Relaxed surfaces of ScInTe3 (Cmc21)

Miller indices refer to the conventional cell with roughly a = 4.3 Å, b = 22.8 Å, c = 7.1 Å. A slab's termination, or an adsorbate's site, needn't be the most stable one. Unless it was free, the lattice is the bulk crystal's, which may come from another functional.

A (100) slab (8 In, 8 Sc and 24 Te atoms), relaxed in r2SCAN with the first 10 atoms held:
40
Lattice="7.1128 0 0 0 22.4465 0 0 0 23.5179" pbc="T T F"
Te 5.301 1.414 11.759
Sc 3.54 3.803 11.759
Te 1.561 6.039 11.759
In 2.986 8.502 11.759
Te 5.72 8.816 11.759
Te 2.164 13.63 11.759
In 6.542 13.945 11.759
Te 5.117 16.407 11.759
Sc 7.097 18.643 11.759
Te 1.745 21.032 11.759
Te 1.821 20.288 6.871
Te 2.263 13.705 7.301
Te 5.178 16.481 7.251
Sc 7.092 18.512 7.914
In 6.925 14.494 7.959
Te 1.912 9.279 9.287
Te 5.218 5.197 9.449
In 2.86 19.875 9.38
Te 5.408 12.713 9.495
Sc 3.556 14.974 9.453
Te 2.256 2.468 9.586
Te 5.643 20.136 9.659
Te 1.625 17.21 9.792
Sc 0.016 7.357 9.886
In 6.873 3.151 10.205
In 3.316 19.296 13.313
Sc 3.573 15.089 13.632
Te 5.181 5.236 13.726
Te 2.087 2.31 13.859
Te 5.812 19.978 13.932
Te 1.851 9.734 14.023
In 6.417 2.572 14.138
Sc 0 7.473 14.065
Te 1.662 17.249 14.068
Te 5.468 13.167 14.231
Sc 3.535 3.934 15.604
In 3.369 7.952 15.559
Te 5.819 8.741 16.217
Te 1.621 5.966 16.267
Te 5.377 2.158 16.647

A (100) slab with H added as an adsorbate (1 H, 8 In, 8 Sc and 24 Te atoms, net moment 0.9 μB), relaxed in r2SCAN with the first 25 atoms held:
41
Lattice="7.1128 0 0 0 22.4465 0 0 0 23.5179" pbc="T T F"
Te 1.821 20.288 5.621
Te 5.178 16.481 6.001
Te 2.263 13.705 6.051
In 6.925 14.494 6.709
Sc 7.092 18.512 6.664
Te 1.912 9.279 8.037
In 2.86 19.875 8.13
Te 5.218 5.197 8.199
Te 5.408 12.713 8.245
Sc 3.556 14.974 8.203
Te 2.256 2.468 8.336
Te 5.643 20.136 8.409
Te 1.625 17.21 8.542
Sc 0.016 7.357 8.636
In 6.873 3.151 8.955
Te 5.301 1.414 10.509
Sc 3.54 3.803 10.509
Te 1.561 6.039 10.509
In 2.986 8.502 10.509
Te 5.72 8.816 10.509
Te 2.164 13.63 10.509
In 6.542 13.945 10.509
Te 5.117 16.407 10.509
Sc 7.097 18.643 10.509
Te 1.745 21.032 10.509
In 3.311 19.338 12.082
Sc 3.404 15.241 12.307
Te 5.172 5.239 12.487
Te 2.08 2.307 12.603
Te 5.813 19.99 12.697
Sc 7.111 7.456 12.811
Te 1.87 9.705 12.801
In 6.409 2.556 12.899
Te 1.585 17.331 12.878
Te 5.25 13.088 13.079
H 6.352 14.068 13.864
In 3.385 7.89 14.32
Sc 3.528 3.915 14.355
Te 1.607 5.938 15.03
Te 5.819 8.752 14.959
Te 5.378 2.165 15.42

A (100) slab with H added as an adsorbate (1 H, 8 In, 8 Sc and 24 Te atoms, net moment 1 μB), relaxed in r2SCAN with the first 25 atoms held:
41
Lattice="7.1128 0 0 0 22.4465 0 0 0 23.5179" pbc="T T F"
Te 1.821 20.288 5.621
Te 5.178 16.481 6.001
Te 2.263 13.705 6.051
In 6.925 14.494 6.709
Sc 7.092 18.512 6.664
Te 1.912 9.279 8.037
In 2.86 19.875 8.13
Te 5.218 5.197 8.199
Te 5.408 12.713 8.245
Sc 3.556 14.974 8.203
Te 2.256 2.468 8.336
Te 5.643 20.136 8.409
Te 1.625 17.21 8.542
Sc 0.016 7.357 8.636
In 6.873 3.151 8.955
Te 5.301 1.414 10.509
Sc 3.54 3.803 10.509
Te 1.561 6.039 10.509
In 2.986 8.502 10.509
Te 5.72 8.816 10.509
Te 2.164 13.63 10.509
In 6.542 13.945 10.509
Te 5.117 16.407 10.509
Sc 7.097 18.643 10.509
Te 1.745 21.032 10.509
In 3.321 19.303 12.065
Sc 3.568 15.09 12.382
Te 5.159 5.282 12.469
Te 2.055 2.373 12.634
Sc 0.117 7.444 12.722
Te 1.788 9.834 12.684
Te 5.82 19.986 12.681
Te 1.662 17.253 12.813
In 6.381 2.667 12.875
Te 5.47 13.167 12.988
Sc 3.488 4.045 14.359
Te 5.734 8.712 14.828
Te 1.561 6.103 14.898
In 2.928 8.608 14.978
Te 5.304 2.223 15.372
H 2.407 9.441 16.394

A (100) slab with H added as an adsorbate (1 H, 8 In, 8 Sc and 24 Te atoms, net moment 1 μB), relaxed in r2SCAN with the first 25 atoms held:
41
Lattice="7.1128 0 0 0 22.4465 0 0 0 23.5179" pbc="T T F"
Te 1.821 20.288 5.621
Te 5.178 16.481 6.001
Te 2.263 13.705 6.051
In 6.925 14.494 6.709
Sc 7.092 18.512 6.664
Te 1.912 9.279 8.037
In 2.86 19.875 8.13
Te 5.218 5.197 8.199
Te 5.408 12.713 8.245
Sc 3.556 14.974 8.203
Te 2.256 2.468 8.336
Te 5.643 20.136 8.409
Te 1.625 17.21 8.542
Sc 0.016 7.357 8.636
In 6.873 3.151 8.955
Te 5.301 1.414 10.509
Sc 3.54 3.803 10.509
Te 1.561 6.039 10.509
In 2.986 8.502 10.509
Te 5.72 8.816 10.509
Te 2.164 13.63 10.509
In 6.542 13.945 10.509
Te 5.117 16.407 10.509
Sc 7.097 18.643 10.509
Te 1.745 21.032 10.509
In 3.815 19.334 11.508
Sc 3.756 14.886 12.382
Te 5.178 5.235 12.477
Te 2.084 2.3 12.599
Te 1.881 17.181 12.616
Sc 7.111 7.47 12.812
Te 1.855 9.727 12.779
In 6.417 2.565 12.893
Te 6.08 19.833 12.919
Te 5.597 12.978 12.981
H 1.586 17.807 14.124
Sc 3.524 3.928 14.344
In 3.366 7.935 14.313
Te 1.612 5.956 15.02
Te 5.813 8.745 14.961
Te 5.372 2.169 15.403

A (100) slab with H added as an adsorbate (1 H, 8 In, 8 Sc and 24 Te atoms, net moment 1 μB), relaxed in r2SCAN with the first 25 atoms held:
41
Lattice="7.1128 0 0 0 22.4465 0 0 0 23.5179" pbc="T T F"
Te 1.821 20.288 5.621
Te 5.178 16.481 6.001
Te 2.263 13.705 6.051
In 6.925 14.494 6.709
Sc 7.092 18.512 6.664
Te 1.912 9.279 8.037
In 2.86 19.875 8.13
Te 5.218 5.197 8.199
Te 5.408 12.713 8.245
Sc 3.556 14.974 8.203
Te 2.256 2.468 8.336
Te 5.643 20.136 8.409
Te 1.625 17.21 8.542
Sc 0.016 7.357 8.636
In 6.873 3.151 8.955
Te 5.301 1.414 10.509
Sc 3.54 3.803 10.509
Te 1.561 6.039 10.509
In 2.986 8.502 10.509
Te 5.72 8.816 10.509
Te 2.164 13.63 10.509
In 6.542 13.945 10.509
Te 5.117 16.407 10.509
Sc 7.097 18.643 10.509
Te 1.745 21.032 10.509
In 3.228 18.818 11.89
Sc 3.772 14.86 12.437
Te 5.176 5.243 12.477
Te 2.088 2.31 12.608
Te 5.753 19.67 12.706
Sc 0 7.471 12.815
Te 1.854 9.729 12.778
In 6.418 2.575 12.887
Te 5.624 12.944 12.948
H 1.11 16.354 13.573
Te 2.579 16.829 14.206
In 3.371 7.939 14.309
Sc 3.533 3.933 14.354
Te 1.616 5.96 15.021
Te 5.817 8.75 14.962
Te 5.383 2.169 15.401

A (100) slab with H added as an adsorbate (1 H, 8 In, 8 Sc and 24 Te atoms, net moment 1 μB), relaxed in HSE06+D4 with the first 25 atoms held:
41
Lattice="7.1128 0 0 0 22.4465 0 0 0 23.5179" pbc="T T F"
Te 1.821 20.288 5.621
Te 5.178 16.481 6.001
Te 2.263 13.705 6.051
In 6.925 14.494 6.709
Sc 7.092 18.512 6.664
Te 1.912 9.279 8.037
In 2.86 19.875 8.13
Te 5.218 5.197 8.199
Te 5.408 12.713 8.245
Sc 3.556 14.974 8.203
Te 2.256 2.468 8.336
Te 5.643 20.136 8.409
Te 1.625 17.21 8.542
Sc 0.016 7.357 8.636
In 6.873 3.151 8.955
Te 5.301 1.414 10.509
Sc 3.54 3.803 10.509
Te 1.561 6.039 10.509
In 2.986 8.502 10.509
Te 5.72 8.816 10.509
Te 2.164 13.63 10.509
In 6.542 13.945 10.509
Te 5.117 16.407 10.509
Sc 7.097 18.643 10.509
Te 1.745 21.032 10.509
In 3.324 19.305 12
Sc 3.39 15.26 12.275
Te 5.191 5.251 12.403
Te 2.099 2.325 12.571
Sc 0.004 7.449 12.735
Te 1.819 9.737 12.73
Te 5.798 19.959 12.677
In 6.445 2.61 12.81
Te 1.565 17.338 12.808
Te 5.144 13.033 12.978
H 6.277 13.875 13.866
In 3.354 7.953 14.223
Sc 3.554 3.959 14.284
Te 1.606 5.963 14.883
Te 5.805 8.7 14.882
Te 5.399 2.206 15.306

A (100) slab (8 In, 8 Sc and 24 Te atoms), relaxed in HSE06+D4 with the first 25 atoms held:
40
Lattice="7.1128 0 0 0 22.4465 0 0 0 23.5179" pbc="T T F"
Te 1.821 20.288 5.621
Te 5.178 16.481 6.001
Te 2.263 13.705 6.051
In 6.925 14.494 6.709
Sc 7.092 18.512 6.664
Te 1.912 9.279 8.037
In 2.86 19.875 8.13
Te 5.218 5.197 8.199
Te 5.408 12.713 8.245
Sc 3.556 14.974 8.203
Te 2.256 2.468 8.336
Te 5.643 20.136 8.409
Te 1.625 17.21 8.542
Sc 0.016 7.357 8.636
In 6.873 3.151 8.955
Te 5.301 1.414 10.509
Sc 3.54 3.803 10.509
Te 1.561 6.039 10.509
In 2.986 8.502 10.509
Te 5.72 8.816 10.509
Te 2.164 13.63 10.509
In 6.542 13.945 10.509
Te 5.117 16.407 10.509
Sc 7.097 18.643 10.509
Te 1.745 21.032 10.509
In 3.327 19.29 12.005
Te 5.194 5.254 12.396
Sc 3.573 15.086 12.36
Te 2.103 2.328 12.583
Sc 0.013 7.464 12.737
Te 1.818 9.754 12.716
Te 1.659 17.249 12.726
Te 5.807 19.96 12.654
In 6.448 2.623 12.803
Te 5.417 13.114 12.913
In 3.364 7.985 14.205
Sc 3.572 3.964 14.287
Te 1.629 5.978 14.87
Te 5.818 8.679 14.899
Te 5.414 2.2 15.298

A (100) slab with H added as an adsorbate (1 H, 8 In, 8 Sc and 24 Te atoms), relaxed in HSE06+D4 with the first 25 atoms held:
41
Lattice="7.1128 0 0 0 22.4465 0 0 0 23.5179" pbc="T T F"
Te 1.821 20.288 5.621
Te 5.178 16.481 6.001
Te 2.263 13.705 6.051
In 6.925 14.494 6.709
Sc 7.092 18.512 6.664
Te 1.912 9.279 8.037
In 2.86 19.875 8.13
Te 5.218 5.197 8.199
Te 5.408 12.713 8.245
Sc 3.556 14.974 8.203
Te 2.256 2.468 8.336
Te 5.643 20.136 8.409
Te 1.625 17.21 8.542
Sc 0.016 7.357 8.636
In 6.873 3.151 8.955
Te 5.301 1.414 10.509
Sc 3.54 3.803 10.509
Te 1.561 6.039 10.509
In 2.986 8.502 10.509
Te 5.72 8.816 10.509
Te 2.164 13.63 10.509
In 6.542 13.945 10.509
Te 5.117 16.407 10.509
Sc 7.097 18.643 10.509
Te 1.745 21.032 10.509
In 3.33 19.226 11.937
Sc 3.32 15.331 12.25
Te 5.194 5.249 12.401
Te 2.101 2.324 12.573
Te 5.776 19.983 12.631
Sc 0.008 7.449 12.736
Te 1.821 9.74 12.727
In 6.447 2.612 12.806
Te 4.997 13.033 12.851
Te 1.49 17.38 12.861
H 6.198 13.717 13.792
In 3.364 7.953 14.21
Sc 3.557 3.958 14.28
Te 1.614 5.969 14.879
Te 5.814 8.685 14.895
Te 5.396 2.196 15.298
